Relaxed surfaces of ScSiSe3 (P-31m)

Miller indices refer to the conventional cell with roughly a = 6.5 Å, c = 6.7 Å. A slab's termination, or an adsorbate's site, needn't be the most stable one. Unless it was free, the lattice is the bulk crystal's, which may come from another functional.

A (0001) slab (4 Sc, 12 Se and 4 Si atoms), relaxed in r2SCAN+rVV10:
20
Lattice="6.4882 0 0 -3.2441 5.619 0 0 0 25.0206" pbc="T T F"
Se 4.283 0 7.439
Se 1.103 1.91 7.439
Se -2.141 3.709 7.439
Si 0 0 8.031
Sc 3.244 1.873 9.156
Sc 0 3.746 9.156
Si 0 0 10.275
Se 2.206 0 10.871
Se -1.103 1.911 10.871
Se 2.141 3.708 10.871
Se 4.282 0 14.15
Se 1.103 1.911 14.15
Se -2.141 3.708 14.15
Si 0 0 14.745
Sc 3.244 1.873 15.865
Sc 0 3.746 15.865
Si 0 0 16.989
Se 2.206 0 17.582
Se -1.103 1.91 17.582
Se 2.141 3.709 17.582
